Relaxed structures from a DFT study of Ru on In's site in InAl7N8 (Cm)

They can include metastable forms and reference structures, such as a clean host or a free molecule. Learned potentials proposed many of the starting structures, and made any amorphous part.

A periodic cell (Al28In3N32Ru, charge -1, atomic moments summing to 1.6 μB), relaxed in r2SCAN:
64
Lattice="-5.0701 6.3149 5.4776 5.0701 6.3149 -5.4776 -5.1002 6.3149 -5.4806" pbc="T T T"
Al -0.026 11.055 -8.195
N -0.729 9.48 -7.429
Al -2.615 9.479 -7.304
Al -2.508 12.63 -7.297
N -0.59 12.631 -7.259
Al -2.614 15.781 -7.309
N -3.023 6.309 -5.469
N 1.914 6.313 -5.457
N -3.159 9.481 -5.452
In -0.001 9.458 -5.473
N 2.114 9.456 -5.469
In -5.08 12.631 -5.481
N -2.967 12.629 -5.463
N -3.155 15.775 -5.455
Al -0.055 6.314 -5.449
Al -5.111 9.41 -5.445
Al -0.028 12.631 -5.413
Al -5.105 15.853 -5.447
N -0.699 7.774 -4.465
Al -2.601 7.877 -4.534
Al 2.579 7.876 -4.523
N -5.742 10.926 -4.485
Al -2.535 11.048 -4.517
N -0.655 11.147 -4.454
Al -2.536 14.211 -4.518
N -5.742 14.337 -4.485
N -5.739 7.982 -4.447
N -5.734 17.268 -4.425
N -3.182 4.718 -2.698
Al -0.026 4.758 -2.726
N 1.894 4.762 -2.711
Al -5.101 7.887 -2.735
N -3.185 7.913 -2.7
Al -0.026 7.874 -2.727
N 1.894 7.867 -2.715
Al -5.116 11.026 -2.734
N -3.197 11.033 -2.713
Al -0.006 11.075 -2.683
Al -5.118 14.237 -2.732
N -3.2 14.232 -2.715
N -0.718 6.316 -1.955
N -5.798 9.464 -1.961
N -0.745 12.645 -2.045
Al -2.499 3.156 -1.824
N -0.584 3.172 -1.821
Al -2.605 6.316 -1.822
Al -2.499 9.475 -1.825
N -0.585 9.461 -1.822
Al -7.64 12.628 -1.81
N -5.686 12.63 -1.829
Al -2.611 12.635 -1.836
Ru 0.002 12.59 -0.142
N -3.141 6.316 0.036
In -5.068 9.489 -0.007
N -2.952 9.491 0.011
Al -7.667 11.062 0.944
Al -2.519 4.723 0.951
N -5.724 7.803 1.015
Al -2.518 7.907 0.952
Al -2.493 11.069 0.961
N -5.765 11.167 1.013
N -3.159 4.741 2.751
Al -5.077 7.885 2.78
N -3.16 7.89 2.754

A periodic cell (Al28In3N32Ru, charge -1, atomic moments summing to 3.4 μB), relaxed in r2SCAN:
64
Lattice="-5.0701 6.3149 5.4776 5.0701 6.3149 -5.4776 -5.1002 6.3149 -5.4806" pbc="T T T"
Al -0.041 11.064 -8.234
N -0.733 9.489 -7.446
Al -2.618 9.481 -7.305
Al -2.51 12.63 -7.296
N -0.593 12.63 -7.268
Al -2.618 15.778 -7.306
N 1.852 6.315 -5.45
In 0.002 9.475 -5.489
N 2.113 9.456 -5.465
In -5.089 12.63 -5.481
N -2.974 12.629 -5.461
N -2.882 6.315 -5.428
Al -0.091 6.315 -5.438
Al -5.116 9.405 -5.445
N -3.156 9.481 -5.447
Al -0.03 12.63 -5.422
N -3.155 15.779 -5.448
Al -5.115 15.854 -5.445
N -0.674 7.802 -4.454
Al -2.558 7.899 -4.508
Al 2.562 7.857 -4.532
N -5.753 7.956 -4.479
N -5.746 10.921 -4.485
Al -2.541 11.053 -4.51
N -0.658 11.156 -4.452
Al -2.541 14.206 -4.511
N -5.746 14.339 -4.486
N -5.754 17.303 -4.479
Al -5.111 7.88 -2.756
N -3.189 4.715 -2.698
Al -0.015 4.751 -2.721
N 1.898 4.762 -2.709
N -3.19 7.915 -2.698
Al -0.016 7.879 -2.721
N 1.898 7.867 -2.709
Al -5.119 11.021 -2.735
N -3.208 11.025 -2.711
Al -0.022 11.079 -2.686
Al -5.119 14.239 -2.735
N -3.209 14.235 -2.711
N -0.72 6.315 -1.959
N -5.803 9.456 -1.968
N -0.812 12.63 -2.001
Al -2.504 3.154 -1.819
N -0.585 3.165 -1.817
Al -2.61 6.315 -1.824
Al -2.504 9.475 -1.82
N -0.585 9.465 -1.817
Al -7.62 12.63 -1.808
N -5.678 12.63 -1.84
Al -2.656 12.63 -1.81
N -3.143 6.315 0.035
In -5.068 9.47 -0.012
N -2.957 9.488 0.012
Al -2.509 11.088 0.945
Al -2.523 4.721 0.953
N -5.729 7.789 1.025
Al -2.523 7.908 0.953
Al -7.629 11.046 0.97
N -5.744 11.142 1.023
N -3.167 4.745 2.758
Al -5.092 7.866 2.792
N -3.167 7.886 2.758
Ru -4.899 6.315 5.271

A periodic cell (Al28In3N32Ru, charge +1), relaxed in r2SCAN:
64
Lattice="-5.0701 6.3149 5.4776 5.0701 6.3149 -5.4776 -5.1002 6.3149 -5.4806" pbc="T T T"
Al -0.021 11.056 -8.187
N -0.741 9.494 -7.457
Al -2.628 9.483 -7.312
Al -2.532 12.63 -7.303
N -0.605 12.63 -7.284
Al -2.628 15.777 -7.312
N -3.166 6.315 -5.461
N 1.912 6.315 -5.451
Al -5.1 9.479 -5.47
N -3.17 9.484 -5.456
In -0.03 9.476 -5.483
N 2.095 9.461 -5.463
N -2.989 12.63 -5.471
Al -5.1 15.781 -5.47
N -3.17 15.776 -5.456
Al -0.059 6.315 -5.448
Al -0.037 12.63 -5.424
N -0.72 7.777 -4.481
N -5.723 7.927 -4.516
Al -2.606 7.896 -4.523
Al 2.51 7.888 -4.525
N -5.761 10.916 -4.47
Al -2.558 11.06 -4.517
Al -2.558 14.201 -4.517
N -5.761 14.344 -4.47
N -5.723 17.333 -4.516
N -0.677 11.171 -4.436
N -3.195 4.716 -2.704
Al -0.042 4.761 -2.736
N 1.885 4.759 -2.726
Al -5.091 7.889 -2.709
N -3.195 7.914 -2.704
Al -0.042 7.869 -2.736
N 1.885 7.872 -2.726
Al -5.123 11.03 -2.722
N -3.198 11.042 -2.705
Al -0.003 11.045 -2.708
Al -5.122 14.231 -2.722
N -3.197 14.218 -2.705
N -0.727 6.315 -1.958
N -5.811 9.451 -1.98
N -0.691 12.63 -1.859
Al -2.514 3.155 -1.821
N -0.591 3.164 -1.818
Al -2.61 6.315 -1.82
Al -2.514 9.475 -1.82
N -0.591 9.467 -1.817
Al -7.644 12.63 -1.821
N -5.71 12.63 -1.811
Al -2.639 12.63 -1.819
N -3.155 6.315 0.035
In -0.003 6.315 0.002
In -5.1 9.47 -0.005
N -2.976 9.485 0.014
Ru -0.102 12.63 -0.003
Al -2.542 4.729 0.956
N -5.747 7.775 1.042
Al -2.542 7.901 0.956
Al -7.676 11.049 0.954
Al -2.559 11.058 0.953
N -5.79 11.169 0.996
N -3.177 4.747 2.767
Al -5.073 7.901 2.77
N -3.177 7.884 2.767

A periodic cell (Al28In3N32Ru, charge +3, atomic moments summing to 1.7 μB), relaxed in r2SCAN:
64
Lattice="-5.0701 6.3149 5.4776 5.0701 6.3149 -5.4776 -5.1002 6.3149 -5.4806" pbc="T T T"
Al 0.006 11.067 -8.147
N -0.72 9.503 -7.469
Al -2.604 9.49 -7.32
Al -2.522 12.63 -7.3
N -0.593 12.63 -7.28
Al -2.603 15.77 -7.32
N -3.231 6.315 -5.465
Al -0.064 6.315 -5.457
N 1.893 6.315 -5.453
Ru 5.039 6.315 -5.468
Al -5.069 9.517 -5.505
N -3.155 9.487 -5.462
In -0.016 9.483 -5.487
N 2.117 9.451 -5.462
In -5.09 12.629 -5.477
N -2.978 12.63 -5.475
Al -5.069 15.743 -5.505
N -3.155 15.773 -5.462
N -5.686 7.856 -4.567
N -5.686 17.404 -4.567
N -0.717 7.776 -4.493
Al 2.462 7.875 -4.532
Al -2.576 7.955 -4.494
N -5.743 10.902 -4.47
Al -2.542 11.073 -4.516
Al -2.542 14.186 -4.516
N -5.743 14.357 -4.47
N -0.659 11.177 -4.421
N -3.183 4.715 -2.706
Al -0.028 4.771 -2.742
N 1.905 4.76 -2.735
Al -5.064 7.878 -2.67
N -3.183 7.915 -2.706
Al -0.028 7.858 -2.742
N 1.905 7.87 -2.735
Al -5.101 11.023 -2.726
N -3.171 11.048 -2.701
Al 0.031 11 -2.721
Al -5.101 14.237 -2.726
N -3.171 14.212 -2.701
N -0.71 6.315 -1.959
N -5.79 9.441 -1.991
Al -7.605 12.63 -1.895
Al -2.498 3.148 -1.818
N -0.576 3.17 -1.823
Al -2.587 6.315 -1.816
Al -2.498 9.481 -1.818
N -0.576 9.46 -1.823
N -5.701 12.63 -1.817
Al -2.681 12.63 -1.806
N -0.637 12.63 -1.76
N -3.134 6.315 0.033
In -5.086 9.462 -0.01
N -2.953 9.494 0.016
Al -5.081 6.315 0.064
Al -2.523 4.726 0.946
Al -2.523 7.904 0.946
Al -2.608 11.069 0.946
Al -7.646 10.989 0.984
N -5.787 11.169 0.985
N -5.729 7.768 1.056
N -3.158 4.744 2.766
Al -5.039 7.945 2.757
N -3.158 7.886 2.766

A periodic cell (Al28In3N32Ru, charge -3, atomic moments summing to 1.6 μB), relaxed in r2SCAN:
64
Lattice="-5.0701 6.3149 5.4776 5.0701 6.3149 -5.4776 -5.1002 6.3149 -5.4806" pbc="T T T"
Al -0.041 11.097 -8.284
N -0.726 9.5 -7.457
Al -2.613 9.487 -7.32
Al -2.514 12.63 -7.295
Al -2.613 15.773 -7.32
N -0.597 12.63 -7.25
Ru -4.548 6.315 -5.47
Al -0.317 6.315 -5.455
N 1.737 6.315 -5.453
N 2.082 9.446 -5.481
N -3.141 9.517 -5.459
In -0.025 9.496 -5.484
In -5.092 12.63 -5.472
N -2.975 12.63 -5.457
N -3.141 15.742 -5.459
Al -5.108 9.325 -5.448
Al -0.024 12.63 -5.404
Al -5.108 15.934 -5.448
Al 2.51 7.828 -4.553
N -5.838 7.937 -4.48
Al -2.615 7.886 -4.538
N -5.737 10.892 -4.516
Al -2.529 11.062 -4.499
Al -2.529 14.197 -4.499
N -5.737 14.367 -4.516
N -5.838 17.322 -4.48
N -0.689 7.854 -4.415
N -0.651 11.176 -4.415
Al -5.111 7.848 -2.807
Al -5.114 11.011 -2.761
Al -5.114 14.248 -2.761
N -3.185 4.702 -2.678
Al -0.027 4.734 -2.705
N 1.879 4.77 -2.7
N -3.185 7.928 -2.678
Al -0.027 7.895 -2.705
N 1.879 7.86 -2.699
N -3.208 11.026 -2.715
N -3.208 14.234 -2.714
Al -0.021 11.133 -2.601
N -0.724 6.315 -1.953
N -5.797 9.445 -1.979
Al -7.634 12.63 -1.887
N -5.669 12.63 -1.946
N -0.812 12.63 -1.887
Al -2.503 3.143 -1.819
N -0.588 3.15 -1.803
Al -2.614 6.315 -1.832
Al -2.504 9.487 -1.82
N -0.588 9.479 -1.803
Al -2.643 12.63 -1.767
N -7.572 12.63 -0.059
N -3.134 6.315 0.032
In -5.095 9.449 -0.006
N -2.988 9.498 -0.004
Al -2.516 4.694 0.928
Al -2.516 7.936 0.927
Al -7.685 11.059 0.94
Al -2.56 11.117 0.924
N -5.721 7.769 1.063
N -5.759 11.09 1.062
N -3.16 4.718 2.71
N -3.16 7.912 2.71
Al -5.091 7.812 2.877

A periodic cell (Al28In3N32Ru, charge -2, atomic moments summing to 2.4 μB), relaxed in r2SCAN:
64
Lattice="-5.0701 6.3149 5.4776 5.0701 6.3149 -5.4776 -5.1002 6.3149 -5.4806" pbc="T T T"
Al -0.045 11.07 -8.248
N -0.73 9.487 -7.444
Al -2.616 9.48 -7.312
Al -2.511 12.63 -7.296
N -0.594 12.63 -7.259
Al -2.616 15.779 -7.312
N 1.808 6.315 -5.452
N -3.155 9.49 -5.454
In -0.008 9.484 -5.483
N 2.1 9.458 -5.479
In -5.09 12.63 -5.479
N -2.975 12.63 -5.46
N -3.154 15.769 -5.454
Al -0.17 6.315 -5.448
Al -5.119 9.375 -5.445
Al -0.03 12.63 -5.412
Al -5.119 15.884 -5.445
Al -2.58 7.881 -4.539
Al 2.538 7.851 -4.542
N -5.8 7.975 -4.46
N -5.744 10.914 -4.497
Al -2.537 11.053 -4.508
Al -2.538 14.206 -4.508
N -5.744 14.345 -4.497
N -5.8 17.285 -4.461
N -0.672 7.823 -4.438
N -0.658 11.162 -4.439
Al -5.115 7.875 -2.77
N -3.19 4.716 -2.705
Al -0.02 4.743 -2.714
N 1.89 4.765 -2.704
N -3.19 7.914 -2.705
Al -0.02 7.886 -2.714
N 1.89 7.865 -2.704
Al -5.113 11.019 -2.745
N -3.205 11.026 -2.714
Al -5.113 14.24 -2.745
N -3.205 14.234 -2.714
Al -0.025 11.107 -2.647
N -0.722 6.315 -1.958
N -5.8 9.458 -1.966
N -0.794 12.63 -1.962
N -5.668 12.63 -1.885
Al -2.505 3.154 -1.827
N -0.589 3.161 -1.813
Al -2.612 6.315 -1.833
Al -2.505 9.476 -1.827
N -0.588 9.469 -1.813
Al -7.621 12.63 -1.836
Al -2.627 12.63 -1.793
Ru -9.88 12.63 -0.059
N -3.141 6.315 0.03
In -5.078 9.46 -0.006
N -2.97 9.486 -0.001
N -7.766 12.63 -0.01
Al -2.522 4.712 0.943
Al -2.522 7.918 0.943
Al -7.65 11.063 0.939
Al -2.532 11.094 0.935
N -5.728 7.782 1.039
N -5.742 11.122 1.04
N -3.164 4.735 2.739
N -3.164 7.895 2.739
Al -5.095 7.837 2.831

A periodic cell (Al28In3N32Ru, atomic moments summing to 0.8 μB), relaxed in r2SCAN:
64
Lattice="-5.0701 6.3149 5.4776 5.0701 6.3149 -5.4776 -5.1002 6.3149 -5.4806" pbc="T T T"
Al -0.003 11.062 -8.188
N -0.718 9.487 -7.448
Al -2.606 9.48 -7.31
Al -2.504 12.63 -7.299
N -0.582 12.63 -7.265
Al -2.606 15.779 -7.31
N -3.125 6.315 -5.477
Al -0.032 6.315 -5.45
N 1.954 6.315 -5.462
Al -5.088 9.438 -5.452
N -3.151 9.478 -5.457
In 0.008 9.454 -5.487
N 2.13 9.453 -5.465
In -5.074 12.629 -5.479
N -2.961 12.63 -5.466
Al -5.088 15.821 -5.452
N -3.151 15.782 -5.457
Al -0.017 12.63 -5.425
N -0.699 7.77 -4.475
N -5.702 7.94 -4.453
Al -2.6 7.875 -4.533
Al 2.572 7.881 -4.514
N -5.734 10.917 -4.478
Al -2.529 11.048 -4.524
N -0.648 11.148 -4.467
Al -2.529 14.211 -4.524
N -5.734 14.342 -4.479
N -5.702 17.319 -4.453
N -3.168 4.717 -2.697
Al -0.02 4.759 -2.732
N 1.903 4.761 -2.719
Al -5.073 7.883 -2.71
N -3.168 7.913 -2.698
Al -0.02 7.871 -2.732
N 1.903 7.869 -2.719
Al -5.104 11.026 -2.728
N -3.182 11.035 -2.716
Al 0.017 11.053 -2.729
Al -5.104 14.233 -2.728
N -3.182 14.225 -2.716
N -0.704 6.315 -1.954
N -5.789 9.457 -1.971
N -0.691 12.63 -2.011
Al -2.596 12.63 -1.85
Al -2.487 3.153 -1.825
N -0.567 3.157 -1.82
Al -2.589 6.315 -1.82
Al -2.487 9.477 -1.824
N -0.567 9.473 -1.82
Al -7.632 12.63 -1.815
N -5.684 12.63 -1.818
Ru -0.119 12.63 -0.093
N -3.13 6.315 0.035
In -5.063 9.491 -0.01
N -2.94 9.492 0.013
Al -7.67 11.069 0.945
Al -2.512 4.726 0.951
N -5.718 7.797 1.011
Al -2.512 7.904 0.95
Al -2.498 11.063 0.963
N -5.769 11.175 1.002
Al -5.053 7.891 2.749
N -3.15 4.742 2.754
N -3.149 7.888 2.754

A periodic cell (Al28In3N32Ru, charge +2, atomic moments summing to 0.9 μB), relaxed in r2SCAN:
64
Lattice="-5.0701 6.3149 5.4776 5.0701 6.3149 -5.4776 -5.1002 6.3149 -5.4806" pbc="T T T"
Al -0.011 11.059 -8.169
N -0.729 9.498 -7.465
Al -2.615 9.485 -7.318
Al -2.529 12.63 -7.303
N -0.601 12.63 -7.289
Al -2.615 15.775 -7.319
N -3.201 6.315 -5.459
Al -0.06 6.315 -5.456
Al -5.078 9.507 -5.498
N -3.156 9.486 -5.461
In -0.024 9.482 -5.485
N 2.107 9.456 -5.463
In -5.097 12.63 -5.482
N -2.983 12.63 -5.475
Al -5.078 15.753 -5.499
N -3.157 15.774 -5.461
N 1.904 6.315 -5.449
Ru 5 6.314 -5.441
Al -0.024 12.63 -5.421
N -5.695 7.908 -4.563
N -5.694 17.352 -4.562
N -0.719 7.776 -4.492
Al -2.591 7.922 -4.506
Al 2.484 7.882 -4.529
N -5.751 10.911 -4.473
Al -2.549 11.068 -4.516
Al -2.548 14.193 -4.516
N -5.751 14.349 -4.473
N -0.667 11.177 -4.426
N -3.193 4.715 -2.705
Al -0.035 4.766 -2.744
N 1.897 4.759 -2.733
Al -5.082 7.886 -2.693
N -3.193 7.916 -2.706
Al -0.035 7.865 -2.743
N 1.897 7.871 -2.733
Al -5.111 11.03 -2.725
N -3.185 11.045 -2.704
Al 0.013 11.036 -2.707
Al -5.111 14.231 -2.725
N -3.185 14.215 -2.704
N -0.719 6.315 -1.963
N -5.799 9.447 -1.988
Al -2.505 3.151 -1.821
N -0.582 3.167 -1.827
Al -2.601 6.315 -1.819
Al -2.506 9.48 -1.821
N -0.582 9.463 -1.827
Al -7.63 12.63 -1.849
N -5.708 12.63 -1.814
Al -2.652 12.63 -1.811
N -0.68 12.631 -1.796
N -3.146 6.315 0.032
In -5.094 9.463 -0.008
N -2.962 9.489 0.015
Al -2.586 11.063 0.948
Al -2.532 4.729 0.952
Al -2.532 7.901 0.952
Al -7.661 11.022 0.972
N -5.789 11.169 0.986
N -5.737 7.769 1.051
N -3.167 4.747 2.767
Al -5.056 7.91 2.77
N -3.167 7.884 2.767

A periodic cell (Al56In7N64Ru, charge -1, atomic moments summing to 3.4 μB), relaxed in r2SCAN:
128
Lattice="-10.1702 -6.3149 -0.003 10.1702 -6.3149 0.003 0.0301 -6.3149 10.9582" pbc="T T T"
N -2.962 -9.486 0.006
Al -0.023 -9.538 0.032
N 1.937 -9.471 0.033
In 5.1 -9.462 0.005
Al -5.13 -6.315 0.042
N -3.159 -6.315 0.03
In -0.006 -6.315 0.002
N 2.107 -6.315 0.009
Al 5.043 -6.315 0.043
N 6.969 -6.315 0.024
N 1.937 -3.159 0.033
In 5.1 -3.168 0.004
N -2.962 -3.143 0.006
Al -0.023 -3.092 0.032
N -7.957 -6.315 0.05
Al -2.5 -11.085 0.941
Al 7.671 -7.859 0.944
N -0.649 -10.989 0.998
Al 2.548 -11.05 0.973
N -0.652 -8.025 1.003
Al -7.622 -7.895 0.97
Al -2.531 -7.907 0.951
Al 2.536 -7.894 0.957
N -5.729 -7.796 1.024
N 4.411 -7.78 1.022
N -5.729 -4.834 1.024
N 4.411 -4.85 1.022
Al -2.531 -4.723 0.952
Al 2.536 -4.735 0.957
N -0.652 -4.605 1.003
N -0.648 -1.641 0.999
Al -0.008 -11.064 2.719
Al -0.012 -7.924 2.749
Al 10.162 -7.881 2.722
Al -0.012 -4.706 2.749
N -3.181 -11.074 2.758
Al 5.086 -11.065 2.762
N 1.916 -11.03 2.779
N -8.255 -7.914 2.776
Al -5.083 -7.879 2.759
N -3.167 -7.878 2.767
N 1.904 -7.913 2.768
Al 5.077 -7.873 2.757
N 6.989 -7.871 2.762
N -3.168 -4.752 2.767
Al 5.077 -4.756 2.757
N 1.904 -4.717 2.769
N -0.702 -9.489 3.514
N -5.784 -6.315 3.527
N 4.371 -6.315 3.528
N -0.703 -3.141 3.514
Al -2.487 -12.63 3.648
Al -2.589 -9.483 3.645
Al 7.581 -9.462 3.648
N -0.571 -12.63 3.678
Al 2.492 -12.63 3.655
Al -7.579 -9.472 3.657
N -5.655 -9.473 3.668
Al 2.591 -9.473 3.659
N 4.515 -9.471 3.67
Al -2.486 -6.315 3.655
N -0.567 -6.315 3.661
Al 2.482 -6.315 3.653
In -5.066 -12.63 5.475
N -2.955 -12.63 5.484
Al -0.011 -12.63 5.514
N 1.944 -12.63 5.511
N -8.04 -9.474 5.488
Al -5.092 -9.475 5.516
N -3.139 -9.473 5.503
In 0.017 -9.475 5.47
N 2.13 -9.471 5.49
Al 5.078 -9.469 5.519
N 7.03 -9.471 5.506
In -5.06 -6.315 5.484
N -2.948 -6.315 5.488
Al -0.01 -6.315 5.524
N 1.944 -6.315 5.506
In 0.017 -3.155 5.471
Al -2.522 -14.206 6.436
Al 2.558 -14.211 6.438
Al -7.61 -11.051 6.438
Al -2.523 -11.053 6.436
Al 7.654 -11.052 6.446
Al 2.557 -11.047 6.438
Al -2.516 -7.892 6.443
Al 2.559 -7.894 6.441
N -0.644 -14.094 6.495
N -0.645 -11.165 6.495
N -5.729 -10.938 6.493
N 4.436 -10.936 6.493
N -5.735 -8.008 6.491
N 4.44 -8.006 6.496
N -0.637 -7.788 6.498
N -0.637 -4.842 6.498
N -3.167 -14.227 8.242
Al -0.001 -14.192 8.239
N 1.918 -14.192 8.246
Al 5.08 -14.231 8.238
N -8.245 -11.065 8.238
Al -0.001 -11.066 8.239
N 1.917 -11.068 8.246
Al -5.085 -11.038 8.239
N -3.167 -11.033 8.242
Al 5.08 -11.028 8.238
N 6.985 -11.025 8.242
N -3.185 -7.919 8.239
N 1.925 -7.879 8.241
Al 5.085 -7.906 8.242
Al 10.173 -11.08 8.27
Al 0.003 -7.864 8.267
N -0.701 -12.63 9.002
N -5.783 -9.476 9.006
N 4.387 -9.469 9.008
N -0.779 -6.314 8.958
Al -2.479 -15.791 9.133
N -0.564 -15.78 9.134
Al 2.498 -15.792 9.142
N -5.648 -12.629 9.14
Al -2.591 -12.63 9.134
Al 2.597 -12.629 9.137
N 4.515 -12.629 9.141
Al 7.55 -12.629 9.144
Al -2.479 -9.469 9.133
N -0.564 -9.479 9.134
Al 2.498 -9.467 9.142
Al -7.593 -12.63 9.159
Ru 0.194 -6.315 10.76

A periodic cell (Al56In7N64Ru, charge +1), relaxed in r2SCAN:
128
Lattice="-10.1702 -6.3149 -0.003 10.1702 -6.3149 0.003 0.0301 -6.3149 10.9582" pbc="T T T"
In -5.083 -9.458 0.005
N -2.958 -9.479 0.013
Al 0.001 -9.464 0.013
N 1.931 -9.467 0.024
N -8.242 -6.315 0.015
Al -5.106 -6.315 0.034
N -3.158 -6.315 0.03
In 0.009 -6.315 0.002
N 2.121 -6.315 0.009
Al 5.056 -6.315 0.036
N 7.034 -6.315 0.027
In -5.083 -3.172 0.005
N -2.957 -3.151 0.014
Al 0.001 -3.165 0.013
N 1.93 -3.163 0.024
Al -2.553 -11.056 0.955
N -0.617 -11.024 0.964
Al 2.499 -11.05 0.959
N -0.655 -8.026 1.01
Al -7.671 -7.895 0.956
Al -2.533 -7.896 0.957
Al 2.556 -7.888 0.96
Al 7.616 -7.888 0.958
N -5.788 -7.764 1.003
N 4.437 -7.783 1.014
N -5.788 -4.867 1.002
N 4.437 -4.846 1.014
Al -2.533 -4.735 0.957
Al 2.556 -4.742 0.96
N -0.655 -4.604 1.01
N -0.618 -1.605 0.963
Al -5.108 -7.872 2.748
Al 0.011 -14.207 2.772
N -3.167 -11.071 2.757
Al 0.012 -11.052 2.772
Al 5.062 -11.073 2.751
N 1.907 -11.032 2.773
N -8.264 -7.913 2.77
N -3.188 -7.876 2.755
Al -0.002 -7.912 2.751
N 1.911 -7.911 2.765
Al 5.08 -7.876 2.759
N 7.004 -7.873 2.761
N -3.188 -4.754 2.755
Al 5.08 -4.754 2.758
Al -0.001 -4.717 2.751
N 1.911 -4.719 2.765
N -0.71 -9.485 3.497
N -5.796 -6.315 3.524
N 4.385 -6.315 3.524
N -0.71 -3.145 3.497
Al -2.603 -9.469 3.647
Al 7.567 -9.476 3.65
Al -2.497 -6.315 3.647
Al -2.492 -12.629 3.659
N -0.57 -12.629 3.668
Al 2.493 -12.63 3.661
Al -7.572 -9.478 3.655
N -5.652 -9.472 3.661
Al 2.598 -9.467 3.658
N 4.518 -9.472 3.663
N -0.571 -6.314 3.661
Al 2.495 -6.315 3.654
In -5.063 -12.63 5.478
N -2.95 -12.63 5.485
Al -0.005 -12.63 5.525
N 1.945 -12.63 5.508
N -8.043 -9.474 5.483
Al -5.09 -9.472 5.515
N -3.135 -9.469 5.502
In 0.014 -9.469 5.471
N 2.127 -9.471 5.486
Al 5.081 -9.472 5.517
N 7.036 -9.475 5.505
In -5.062 -6.315 5.475
N -2.949 -6.315 5.48
Al -0.004 -6.315 5.517
N 1.944 -6.315 5.506
In 0.014 -3.162 5.471
Al -2.526 -14.207 6.436
Al 2.566 -14.211 6.436
Al -2.526 -11.052 6.436
Al 7.647 -11.055 6.435
Al -7.602 -11.05 6.428
Al 2.566 -11.049 6.435
Al -2.522 -7.89 6.432
Al 2.568 -7.895 6.431
N -0.645 -14.1 6.494
N -0.646 -11.16 6.494
N -5.727 -10.938 6.495
N 4.446 -10.937 6.496
N -5.724 -8.007 6.494
N 4.443 -8.007 6.498
N -0.642 -7.771 6.514
N -0.642 -4.859 6.515
Al 0.032 -17.354 8.241
N -3.168 -14.223 8.248
Al 0.014 -14.183 8.233
N 1.928 -14.191 8.245
N -8.244 -11.063 8.241
Al 0.014 -11.076 8.233
N 1.928 -11.069 8.244
Al -5.088 -11.036 8.24
N -3.168 -11.037 8.248
Al 5.097 -11.032 8.237
N 7.021 -11.037 8.248
Al -5.073 -7.912 8.234
N -3.149 -7.907 8.245
Al 0.032 -7.904 8.24
N 1.927 -7.882 8.244
Al 5.082 -7.908 8.243
N -0.692 -12.63 9.007
N -5.769 -9.469 9.007
N 4.401 -9.475 9.009
Al -2.48 -15.783 9.134
N -0.556 -15.783 9.143
Al 2.517 -15.781 9.131
Al -7.607 -12.63 9.136
Al -2.58 -12.63 9.135
Al 2.613 -12.63 9.133
N 4.539 -12.629 9.146
Al 7.567 -12.63 9.137
Al -2.48 -9.477 9.134
N -0.556 -9.476 9.143
Al 2.517 -9.479 9.131
N -0.653 -6.315 9.095
N -5.681 -12.63 9.161
Ru 10.106 -12.63 10.947
